Relaxed crystal structures

Li2Al2SeS3 (C2), relaxed in r2SCAN:
{"group": "C2", "cell": {"a": 11.727, "b": 5.616, "c": 5.679, "beta": 118.18}, "sites": [["Li", "4c", 0.1315, 0, 0.871], ["Al", "4c", 0.1272, 0.483, 0.3829], ["Se", "2a", 0, 0.7206, 0], ["S", "2b", 0, 0.2638, 0.5], ["S", "4c", 0.25, 0.2357, 0.2812]]}

Li17Al17As4Se8S20 (P-42m), relaxed in r2SCAN:
{"group": "P-42m", "cell": {"a": 11.042, "c": 11.158}, "sites": [["Al", "1a", 0, 0, 0], ["Al", "4n", 0.252, 0.252, 0.9919], ["Al", "8o", 0.2496, 0.9868, 0.2468], ["Al", "1d", 0.5, 0.5, 0], ["Al", "2f", 0.5, 0, 0.5], ["Al", "1b", 0.5, 0.5, 0.5], ["Li", "1c", 0, 0, 0.5], ["Li", "2e", 0.5, 0, 0], ["Li", "8o", 0.5064, 0.2474, 0.2503], ["Li", "4n", 0.2548, 0.2548, 0.5129], ["Li", "2h", 0.5, 0.5, 0.253], ["As", "4n", 0.1289, 0.1289, 0.1274], ["S", "8o", 0.3668, 0.1279, 0.8775], ["S", "4n", 0.1271, 0.1271, 0.6371], ["S", "4n", 0.377, 0.377, 0.1099], ["Se", "8o", 0.3706, 0.1158, 0.3718], ["S", "4n", 0.3849, 0.3849, 0.6232]]}

Li11Mg6Al15As4Se8S20 (P-42m), relaxed in r2SCAN:
{"group": "P-42m", "cell": {"a": 11.077, "c": 11.277}, "sites": [["Al", "1a", 0, 0, 0], ["Al", "4n", 0.2534, 0.2534, 0.9902], ["Al", "8o", 0.2487, 0.9897, 0.2409], ["Al", "1d", 0.5, 0.5, 0], ["Mg", "2f", 0.5, 0, 0.5], ["Al", "1b", 0.5, 0.5, 0.5], ["Li", "1c", 0, 0, 0.5], ["Li", "2e", 0.5, 0, 0], ["Li", "8o", 0.5031, 0.2623, 0.2433], ["Mg", "4n", 0.2546, 0.2546, 0.5046], ["As", "4n", 0.1276, 0.1276, 0.1221], ["S", "8o", 0.3666, 0.1287, 0.8753], ["S", "4n", 0.1263, 0.1263, 0.6396], ["S", "4n", 0.375, 0.375, 0.104], ["Se", "8o", 0.369, 0.1187, 0.3601], ["S", "4n", 0.3838, 0.3838, 0.6195]]}

Li3Mg13Al13As4Se8S20 (P-42m), relaxed in r2SCAN:
{"group": "P-42m", "cell": {"a": 11.198, "c": 11.166}, "sites": [["Al", "1a", 0, 0, 0], ["Al", "4n", 0.243, 0.243, 0.987], ["Al", "8o", 0.2447, 0.9904, 0.2472], ["Li", "1d", 0.5, 0.5, 0], ["Li", "2f", 0.5, 0, 0.5], ["Mg", "1b", 0.5, 0.5, 0.5], ["Mg", "8o", 0.4967, 0.2318, 0.2442], ["Mg", "4n", 0.2351, 0.2351, 0.4899], ["As", "4n", 0.1241, 0.1241, 0.1251], ["S", "8o", 0.3615, 0.1181, 0.8783], ["S", "4n", 0.1188, 0.1188, 0.6356], ["Se", "4n", 0.3657, 0.3657, 0.1118], ["S", "8o", 0.3635, 0.1047, 0.3663], ["Se", "4n", 0.3673, 0.3673, 0.6257]]}

Li13Cu4MgAl15Se7S25 (P1), relaxed in r2SCAN:
{"group": "P1", "cell": {"a": 13.237, "b": 12.012, "c": 12.511, "alpha": 58.63, "beta": 90.01, "gamma": 56.56}, "sites": [["Al", "1a", 0.8995, 0.626, 0.937], ["Al", "1a", 0.9008, 0.6039, 0.451], ["Al", "1a", 0.396, 0.6132, 0.9521], ["Al", "1a", 0.4104, 0.585, 0.4588], ["Al", "1a", 0.9699, 0.1305, 0.9482], ["Al", "1a", 0.9769, 0.1091, 0.4611], ["Al", "1a", 0.4818, 0.1019, 0.9526], ["Al", "1a", 0.4779, 0.101, 0.4542], ["Al", "1a", 0.0259, 0.8626, 0.8249], ["Mg", "1a", 0.0361, 0.8576, 0.3204], ["Al", "1a", 0.5345, 0.8499, 0.8295], ["Al", "1a", 0.5358, 0.8507, 0.3292], ["Al", "1a", 0.0967, 0.3619, 0.825], ["Al", "1a", 0.1038, 0.3566, 0.3277], ["Al", "1a", 0.6041, 0.3546, 0.8181], ["Al", "1a", 0.6056, 0.3602, 0.3269], ["Li", "1a", 0.9331, 0.347, 0.1636], ["Cu", "1a", 0.734, 0.6059, 0.7056], ["Cu", "1a", 0.7349, 0.6074, 0.2057], ["Li", "1a", 0.2459, 0.6004, 0.7153], ["Li", "1a", 0.2463, 0.5918, 0.2052], ["Cu", "1a", 0.2691, 0.3573, 0.0798], ["Li", "1a", 0.2739, 0.3573, 0.5622], ["Li", "1a", 0.7544, 0.3656, 0.0628], ["Li", "1a", 0.7721, 0.3595, 0.5774], ["Li", "1a", 0.8597, 0.8468, 0.5836], ["Li", "1a", 0.8463, 0.8583, 0.0652], ["Li", "1a", 0.3611, 0.8537, 0.572], ["Li", "1a", 0.3601, 0.8631, 0.0611], ["Li", "1a", 0.1622, 0.0997, 0.1939], ["Li", "1a", 0.1544, 0.1041, 0.7059], ["Li", "1a", 0.6375, 0.0954, 0.2003], ["Cu", "1a", 0.6399, 0.1097, 0.6993], ["S", "1a", 0.9732, 0.1299, 0.1277], ["S", "1a", 0.9833, 0.1009, 0.645], ["S", "1a", 0.4645, 0.1032, 0.1338], ["S", "1a", 0.4867, 0.088, 0.6423], ["Se", "1a", 0.0235, 0.8734, 1.0098], ["Se", "1a", 0.031, 0.8603, 0.521], ["S", "1a", 0.5412, 0.8545, 1.0089], ["S", "1a", 0.5366, 0.8553, 0.5096], ["S", "1a", 0.0923, 0.382, 0.9982], ["S", "1a", 0.0937, 0.3646, 0.503], ["Se", "1a", 0.5871, 0.3578, 1.0056], ["S", "1a", 0.6069, 0.3473, 0.5146], ["S", "1a", 0.9086, 0.5866, 0.1386], ["S", "1a", 0.9035, 0.5928, 0.6405], ["S", "1a", 0.4166, 0.5985, 0.1391], ["S", "1a", 0.415, 0.5928, 0.6359], ["S", "1a", 0.7387, 0.6163, 0.8873], ["S", "1a", 0.7337, 0.6134, 0.387], ["S", "1a", 0.2294, 0.6145, 0.9033], ["S", "1a", 0.2479, 0.5995, 0.3902], ["S", "1a", 0.2748, 0.3354, 0.2765], ["Se", "1a", 0.272, 0.3491, 0.7678], ["S", "1a", 0.7756, 0.3541, 0.2771], ["S", "1a", 0.7678, 0.3609, 0.7711], ["S", "1a", 0.8585, 0.8652, 0.7707], ["Se", "1a", 0.8585, 0.8478, 0.2667], ["S", "1a", 0.374, 0.8411, 0.7793], ["Se", "1a", 0.3768, 0.8322, 0.2762], ["S", "1a", 0.1291, 0.1276, 0.3827], ["S", "1a", 0.1336, 0.1254, 0.8897], ["Se", "1a", 0.6401, 0.1156, 0.3867], ["S", "1a", 0.6335, 0.1206, 0.8788]]}

Li12Cu5MgAl15Se7S25 (P1), relaxed in r2SCAN:
{"group": "P1", "cell": {"a": 13.21, "b": 12.079, "c": 12.557, "alpha": 58.54, "beta": 90.03, "gamma": 56.62}, "sites": [["Al", "1a", 0.8995, 0.626, 0.937], ["Al", "1a", 0.8928, 0.6174, 0.4344], ["Al", "1a", 0.3964, 0.6226, 0.9444], ["Al", "1a", 0.4051, 0.5983, 0.4497], ["Al", "1a", 0.9722, 0.1227, 0.9378], ["Al", "1a", 0.9764, 0.1197, 0.4495], ["Al", "1a", 0.4759, 0.1106, 0.9426], ["Al", "1a", 0.4664, 0.1207, 0.4395], ["Al", "1a", 0.0266, 0.8646, 0.8149], ["Mg", "1a", 0.0322, 0.8631, 0.3115], ["Al", "1a", 0.5226, 0.8724, 0.8139], ["Al", "1a", 0.5254, 0.8667, 0.3138], ["Al", "1a", 0.0932, 0.3693, 0.8159], ["Al", "1a", 0.0947, 0.3672, 0.3149], ["Al", "1a", 0.6034, 0.3533, 0.8112], ["Al", "1a", 0.6018, 0.3686, 0.3215], ["Cu", "1a", 0.79, 0.2727, 0.1535], ["Cu", "1a", 0.7213, 0.6908, 0.6626], ["Cu", "1a", 0.7297, 0.6197, 0.1919], ["Li", "1a", 0.2401, 0.6099, 0.7026], ["Li", "1a", 0.2471, 0.5948, 0.2004], ["Cu", "1a", 0.2651, 0.3687, 0.0676], ["Li", "1a", 0.2639, 0.3726, 0.549], ["Li", "1a", 0.7581, 0.4198, -0.0882], ["Li", "1a", 0.7698, 0.3673, 0.5632], ["Li", "1a", 0.8567, 0.8578, 0.5757], ["Li", "1a", 0.8459, 0.8625, 0.0573], ["Li", "1a", 0.3545, 0.8632, 0.5643], ["Li", "1a", 0.3541, 0.8717, 0.0568], ["Li", "1a", 0.1348, 0.1354, 0.1849], ["Li", "1a", 0.1481, 0.1163, 0.6925], ["Li", "1a", 0.6308, 0.1127, 0.1876], ["Cu", "1a", 0.6392, 0.1149, 0.6908], ["S", "1a", 0.9661, 0.1358, 0.1117], ["S", "1a", 0.981, 0.1049, 0.637], ["S", "1a", 0.4602, 0.1155, 0.1213], ["S", "1a", 0.4756, 0.1089, 0.6269], ["Se", "1a", 0.0279, 0.8677, 0.0035], ["Se", "1a", 0.0255, 0.8743, 0.507], ["S", "1a", 0.5329, 0.8666, -0.0022], ["S", "1a", 0.5225, 0.8786, 0.4906], ["S", "1a", 0.0898, 0.3911, 0.9859], ["S", "1a", 0.085, 0.3783, 0.4892], ["Se", "1a", 0.5977, 0.3703, -0.0028], ["S", "1a", 0.6005, 0.3587, 0.5069], ["S", "1a", 0.9015, 0.6006, 0.129], ["S", "1a", 0.905, 0.6036, 0.6246], ["S", "1a", 0.4143, 0.6067, 0.1312], ["S", "1a", 0.4145, 0.5969, 0.6317], ["S", "1a", 0.7257, 0.6534, 0.8584], ["S", "1a", 0.7234, 0.6281, 0.3731], ["S", "1a", 0.2334, 0.6186, 0.8927], ["S", "1a", 0.2442, 0.6093, 0.3813], ["S", "1a", 0.2653, 0.3516, 0.2617], ["Se", "1a", 0.2676, 0.3577, 0.7568], ["S", "1a", 0.7708, 0.3629, 0.2728], ["S", "1a", 0.7685, 0.3547, 0.7633], ["S", "1a", 0.8585, 0.8669, 0.7664], ["Se", "1a", 0.8499, 0.8624, 0.2533], ["S", "1a", 0.3688, 0.8523, 0.7691], ["Se", "1a", 0.3598, 0.8546, 0.2663], ["S", "1a", 0.1316, 0.131, 0.3814], ["S", "1a", 0.1298, 0.1338, 0.8787], ["Se", "1a", 0.6339, 0.1274, 0.3777], ["S", "1a", 0.6307, 0.1239, 0.8721]]}

Li3CuMgBeAl4Se2S8 (P1), relaxed in r2SCAN:
{"group": "P1", "cell": {"a": 10.15, "b": 11.914, "c": 14.095, "alpha": 102.18, "beta": 72.69, "gamma": 98.68}, "sites": [["Al", "1a", 0.694, 0.32, 0.41], ["Al", "1a", 0.1085, 0.7318, 0.6094], ["Al", "1a", 0.5027, 0.1264, 0.8047], ["Al", "1a", 0.9092, 0.5333, 0.0088], ["Al", "1a", 0.2896, 0.9277, 0.2072], ["Al", "1a", 0.9599, 0.0881, 0.045], ["Al", "1a", 0.7612, 0.8892, 0.4462], ["Al", "1a", 0.7504, 0.6315, 0.5678], ["Al", "1a", 0.1559, 0.0316, 0.7532], ["Al", "1a", 0.5478, 0.432, 0.9664], ["Al", "1a", 0.3453, 0.2262, 0.3649], ["Al", "1a", 0.0263, 0.389, 0.1825], ["Al", "1a", 0.4138, 0.7813, 0.3901], ["Al", "1a", 0.8189, 0.1867, 0.5904], ["Al", "1a", 0.2232, 0.5846, 0.7927], ["Al", "1a", 0.6156, 0.9806, 0.9872], ["Be", "1a", 0.3646, 0.4845, 0.2362], ["Be", "1a", 0.1671, 0.2821, 0.6393], ["Be", "1a", 0.5585, 0.6862, 0.8449], ["Be", "1a", 0.9589, 0.8259, 0.1542], ["Cu", "1a", 1, 0.1033, 0.3058], ["Cu", "1a", 0.3698, 0.5157, 0.5155], ["Cu", "1a", 0.6613, 0.2908, 0.1404], ["Cu", "1a", 0.4592, 0.0922, 0.5451], ["Mg", "1a", 0.0626, 0.4253, 0.4606], ["Mg", "1a", 0.6523, 0.0192, 0.2553], ["Mg", "1a", 0.7113, 0.5919, 0.2757], ["Mg", "1a", 0.5112, 0.3982, 0.6916], ["Li", "1a", 0.0738, 0.6787, 0.335], ["Li", "1a", 0.8681, 0.4842, 0.7321], ["Li", "1a", 0.2684, 0.8715, 0.9389], ["Li", "1a", 0.4452, 0.8191, 0.6647], ["Li", "1a", 0.8559, 0.2125, 0.8583], ["Li", "1a", 0.2535, 0.6281, 0.0613], ["Li", "1a", 0.1174, 1.0087, 0.4989], ["Li", "1a", 0.8942, 0.7858, 0.9038], ["Li", "1a", 0.3163, 0.2053, 0.1002], ["Li", "1a", 0.7996, 0.9202, 0.7163], ["Li", "1a", 0.1931, 0.3179, 0.9013], ["Li", "1a", 0.5989, 0.7164, 0.099], ["Se", "1a", 0.9343, 0.3036, 0.3343], ["Se", "1a", 0.6338, 0.5136, 0.4487], ["Se", "1a", 0.0747, 0.9563, 0.9064], ["Se", "1a", 0.8814, 0.7632, 0.3063], ["Se", "1a", 0.0368, 0.6528, 0.7587], ["Se", "1a", 0.4301, 0.0544, 0.9582], ["Se", "1a", 0.2306, 0.8566, 0.362], ["Se", "1a", 0.7896, 0.4159, 0.8969], ["S", "1a", 0.8997, 0.9998, 0.183], ["S", "1a", 0.307, 0.4112, 0.3751], ["S", "1a", 0.6927, 0.8106, 0.5869], ["S", "1a", 0.0982, 0.2085, 0.7702], ["S", "1a", 0.4935, 0.6075, 0.9746], ["S", "1a", 0.6745, 0.567, 0.7145], ["S", "1a", 0.4812, 0.3699, 0.1166], ["S", "1a", 0.2843, 0.1705, 0.515], ["S", "1a", 0.3349, 0.7077, 0.5351], ["S", "1a", 0.7316, 0.1148, 0.7342], ["S", "1a", 0.136, 0.5144, 0.9393], ["S", "1a", 0.5225, 0.9135, 0.1378], ["S", "1a", 0.6351, 0.2468, 0.5553], ["S", "1a", 0.8403, 0.4427, 0.1499], ["S", "1a", 0.5833, 0.2202, 0.2956], ["S", "1a", 0.9849, 0.6222, 0.5028], ["S", "1a", 0.3898, 0.0215, 0.6936], ["S", "1a", 0.1738, 0.8219, 0.1036], ["S", "1a", 0.9868, 0.33, 0.6068], ["S", "1a", 0.3874, 0.7275, 0.808], ["S", "1a", 0.7667, 0.1373, 0.0196], ["S", "1a", 0.1868, 0.5301, 0.2095], ["S", "1a", 0.5692, 0.9408, 0.4163], ["S", "1a", 0.0522, 0.9134, 0.642], ["S", "1a", 0.4487, 0.3129, 0.8464], ["S", "1a", 0.8504, 0.7139, 0.0595], ["S", "1a", 0.2404, 0.1153, 0.2508], ["S", "1a", 0.9098, 0.0485, 0.4614], ["S", "1a", 0.3007, 0.4393, 0.6603], ["S", "1a", 0.6996, 0.8366, 0.866], ["S", "1a", 0.1117, 0.2453, 0.0599], ["S", "1a", 0.4979, 0.6423, 0.2597]]}

Li3AgMgBeAl4Se2S8 (P1), relaxed in r2SCANh:
{"group": "P1", "cell": {"a": 10.281, "b": 12.053, "c": 14.189, "alpha": 102.4, "beta": 72.52, "gamma": 99.24}, "sites": [["Al", "1a", 0.694, 0.32, 0.41], ["Al", "1a", 0.0952, 0.729, 0.6129], ["Al", "1a", 0.4976, 0.1247, 0.8111], ["Al", "1a", 0.9051, 0.5281, 0.0109], ["Al", "1a", 0.2962, 0.9202, 0.2073], ["Al", "1a", 0.5588, 0.683, 0.8432], ["Al", "1a", 0.948, 0.8232, 0.1643], ["Al", "1a", 0.7532, 0.6374, 0.5687], ["Al", "1a", 0.142, 0.0271, 0.7683], ["Al", "1a", 0.5377, 0.4219, 0.9666], ["Al", "1a", 0.3342, 0.2236, 0.3644], ["Al", "1a", 0.0253, 0.3807, 0.1778], ["Al", "1a", 0.4128, 0.7746, 0.3881], ["Al", "1a", 0.8168, 0.1741, 0.5943], ["Al", "1a", 0.21, 0.5786, 0.7927], ["Al", "1a", 0.614, 0.9803, 0.9911], ["Be", "1a", 0.3525, 0.4838, 0.2394], ["Be", "1a", 0.1504, 0.2759, 0.6457], ["Be", "1a", 0.9639, 0.0838, 0.0369], ["Be", "1a", 0.7596, 0.8778, 0.445], ["Mg", "1a", 0.9853, 0.102, 0.3076], ["Mg", "1a", 0.3753, 0.5128, 0.5108], ["Mg", "1a", 0.6718, 0.2909, 0.1204], ["Mg", "1a", 0.4484, 0.0724, 0.5378], ["Ag", "1a", 0.0437, 0.4281, 0.4788], ["Ag", "1a", 0.6494, -0.0025, 0.2608], ["Ag", "1a", 0.7087, 0.6051, 0.2865], ["Ag", "1a", 0.4951, 0.4014, 0.7043], ["Li", "1a", 0.0595, 0.6797, 0.3329], ["Li", "1a", 0.8639, 0.4747, 0.7355], ["Li", "1a", 0.2491, 0.8788, 0.9395], ["Li", "1a", 0.4526, 0.8188, 0.6595], ["Li", "1a", 0.855, 0.2033, 0.8541], ["Li", "1a", 0.2457, 0.618, 0.0631], ["Li", "1a", 0.1005, 0.9972, 0.5016], ["Li", "1a", 0.9086, 0.8014, 0.9034], ["Li", "1a", 0.3005, 0.1989, 0.0941], ["Li", "1a", 0.7955, 0.9153, 0.7074], ["Li", "1a", 0.1853, 0.3121, 0.9077], ["Li", "1a", 0.5919, 0.7126, 0.1101], ["Se", "1a", 0.9298, 0.3085, 0.3346], ["Se", "1a", 0.64, 0.5116, 0.4528], ["Se", "1a", 0.6305, 0.2423, 0.5598], ["Se", "1a", 0.5766, 0.2125, 0.2934], ["Se", "1a", 0.0281, 0.6519, 0.763], ["Se", "1a", 0.429, 0.0481, 0.9612], ["Se", "1a", 0.2323, 0.8546, 0.363], ["Se", "1a", 0.7784, 0.4072, 0.9056], ["S", "1a", 0.9008, 1.0007, 0.1684], ["S", "1a", 0.2922, 0.4024, 0.3723], ["S", "1a", 0.6936, 0.8082, 0.5789], ["S", "1a", 0.0959, 0.2027, 0.7749], ["S", "1a", 0.4882, 0.6006, 0.9814], ["S", "1a", 0.6824, 0.5662, 0.7127], ["S", "1a", 0.4648, 0.3659, 0.1175], ["S", "1a", 0.2666, 0.1667, 0.5145], ["S", "1a", 0.3229, 0.7113, 0.5395], ["S", "1a", 0.721, 0.1057, 0.7386], ["S", "1a", 0.1289, 0.5109, 0.9386], ["S", "1a", 0.5191, 0.9033, 0.1319], ["S", "1a", 0.068, 0.9682, 0.9157], ["S", "1a", 0.8459, 0.4499, 0.1533], ["S", "1a", 0.8765, 0.776, 0.3175], ["S", "1a", 0.9812, 0.6286, 0.5032], ["S", "1a", 0.3763, 0.0163, 0.7057], ["S", "1a", 0.1778, 0.8147, 0.1033], ["S", "1a", 0.9747, 0.3179, 0.6189], ["S", "1a", 0.374, 0.7258, 0.8076], ["S", "1a", 0.7799, 0.124, 0.0103], ["S", "1a", 0.1796, 0.5251, 0.2082], ["S", "1a", 0.5744, 0.918, 0.4197], ["S", "1a", 0.0498, 0.9118, 0.65], ["S", "1a", 0.4367, 0.3043, 0.8558], ["S", "1a", 0.8463, 0.7076, 0.0519], ["S", "1a", 0.2399, 0.106, 0.2476], ["S", "1a", 0.8945, 0.0327, 0.4669], ["S", "1a", 0.2829, 0.4343, 0.665], ["S", "1a", 0.7049, 0.8415, 0.8659], ["S", "1a", 0.097, 0.2336, 0.0602], ["S", "1a", 0.4859, 0.6342, 0.2625]]}

Li3CuMgBeAl4Se2S8 (P1), relaxed in r2SCAN:
{"group": "P1", "cell": {"a": 9.028, "b": 11.937, "c": 16.083, "alpha": 108.25, "beta": 76.07, "gamma": 88.05}, "sites": [["Al", "1a", 0.18, 0.809, 0.565], ["Al", "1a", 0.3705, 0.2101, 0.1654], ["Al", "1a", 0.9816, 0.4013, 0.9599], ["Al", "1a", 0.0721, 0.9336, 0.926], ["Al", "1a", 0.2598, 0.3449, 0.5357], ["Al", "1a", 0.4725, 0.7361, 0.1287], ["Al", "1a", 0.5454, 0.757, 0.3577], ["Al", "1a", 0.1267, 0.9588, 0.168], ["Al", "1a", 0.7286, 0.1616, 0.9566], ["Al", "1a", 0.3252, 0.3641, 0.7638], ["Al", "1a", 0.9157, 0.5557, 0.5598], ["Al", "1a", 0.4204, 0.8872, 0.732], ["Al", "1a", 0.0007, 0.0984, 0.5359], ["Al", "1a", 0.6209, 0.2873, 0.3321], ["Al", "1a", 0.2094, 0.4843, 0.1348], ["Al", "1a", 0.8126, 0.6905, 0.9291], ["Be", "1a", 0.6767, 0.1336, 0.7319], ["Be", "1a", 0.8592, 0.5403, 0.3327], ["Be", "1a", 0.7804, 0.0151, 0.3642], ["Be", "1a", 0.5728, 0.6041, 0.7609], ["Cu", "1a", 0.0661, 0.1151, 0.7612], ["Cu", "1a", 0.2533, 0.492, 0.3567], ["Cu", "1a", 0.1842, 0.6368, 0.7367], ["Cu", "1a", 0.749, 0.8392, 0.5308], ["Mg", "1a", 0.4264, 0.0537, 0.5598], ["Mg", "1a", 0.8037, 0.8603, 0.7683], ["Mg", "1a", 0.5407, 0.5842, 0.5383], ["Mg", "1a", 0.1235, 0.7791, 0.321], ["Li", "1a", 0.3821, 0.0459, 0.3311], ["Li", "1a", 0.9655, 0.2528, 0.1412], ["Li", "1a", 0.5632, 0.427, 0.9193], ["Li", "1a", 0.0115, 0.2564, 0.3625], ["Li", "1a", 0.6354, 0.4502, 0.1726], ["Li", "1a", 0.2253, 0.6486, 0.9601], ["Li", "1a", 0.718, 0.9879, 0.1419], ["Li", "1a", 0.3311, 0.1873, 0.9275], ["Li", "1a", 0.9131, 0.3839, 0.718], ["Li", "1a", 0.6822, 0.3068, 0.5609], ["Li", "1a", 0.8736, 0.7064, 0.1639], ["Li", "1a", 0.4616, 0.8958, 0.9642], ["Se", "1a", 0.0217, 0.8854, 0.4923], ["Se", "1a", 0.0279, 0.7095, 0.6542], ["Se", "1a", 0.3738, 0.6644, 0.4506], ["Se", "1a", 0.5276, 0.2147, 0.6652], ["Se", "1a", 0.9846, 0.0296, 0.0843], ["Se", "1a", 0.8311, 0.4824, 0.8856], ["Se", "1a", 0.4653, 0.5293, 0.0926], ["Se", "1a", 0.5731, 0.071, 0.0542], ["S", "1a", 0.2643, 0.9595, 0.6608], ["S", "1a", 0.8657, 0.1496, 0.4524], ["S", "1a", 0.4598, 0.3549, 0.2631], ["S", "1a", 0.0701, 0.5486, 0.0553], ["S", "1a", 0.6577, 0.7451, 0.8527], ["S", "1a", 0.9253, 0.0188, 0.8581], ["S", "1a", 0.1123, 0.418, 0.4644], ["S", "1a", 0.7295, 0.6159, 0.2666], ["S", "1a", 0.3078, 0.8119, 0.0692], ["S", "1a", 0.3935, 0.8258, 0.2831], ["S", "1a", 0.5953, 0.2127, 0.8718], ["S", "1a", 0.181, 0.4327, 0.6864], ["S", "1a", 0.7946, 0.6326, 0.4778], ["S", "1a", 0.6413, 0.0904, 0.3015], ["S", "1a", 0.2296, 0.2859, 0.0927], ["S", "1a", 0.4296, 0.6885, 0.6992], ["S", "1a", 0.6357, 0.9154, 0.4421], ["S", "1a", 0.2251, 0.1136, 0.2499], ["S", "1a", 0.8307, 0.3079, 0.0434], ["S", "1a", 0.4299, 0.5171, 0.8396], ["S", "1a", 0.2489, 0.144, 0.4959], ["S", "1a", 0.8481, 0.3558, 0.3011], ["S", "1a", 0.0568, 0.7364, 0.8881], ["S", "1a", 0.657, 0.941, 0.6862], ["S", "1a", 0.9614, 0.8843, 0.2612], ["S", "1a", 0.1727, 0.2702, 0.8502], ["S", "1a", 0.7518, 0.4863, 0.6537], ["S", "1a", 0.9051, 0.1695, 0.6862], ["S", "1a", 0.5082, 0.3722, 0.4857], ["S", "1a", 0.1004, 0.5666, 0.287], ["S", "1a", 0.7144, 0.7749, 0.0815], ["S", "1a", 0.3149, 0.9722, 0.8815]]}
